Relaxed surfaces of MnFe3Al4 (P4/mmm)

Miller indices refer to the conventional cell with roughly a = 4.1 Å, c = 5.8 Å. A slab's termination, or an adsorbate's site, needn't be the most stable one. Unless it was free, the lattice is the bulk crystal's, which may come from another functional.

A (001) slab (8 Al, 6 Fe and 2 Mn atoms, net moment 3.6 μB), relaxed in r2SCAN with the first 8 atoms held:
16
Lattice="3.8816 0 0 0 3.8816 0 0 0 26.2037" pbc="T T F"
Fe 0 0 10.557
Fe 1.941 1.941 10.557
Al 1.941 0 12.23
Al 0 1.941 12.23
Mn 0 0 13.974
Fe 1.941 1.941 13.974
Al 1.941 0 15.718
Al 0 1.941 15.718
Mn 0 0 6.885
Fe 1.941 1.941 7.251
Al 1.941 0 8.869
Al 0 1.941 8.869
Fe 0 0 17.389
Fe 1.941 1.941 17.425
Al 1.941 0 19.075
Al 0 1.941 19.075
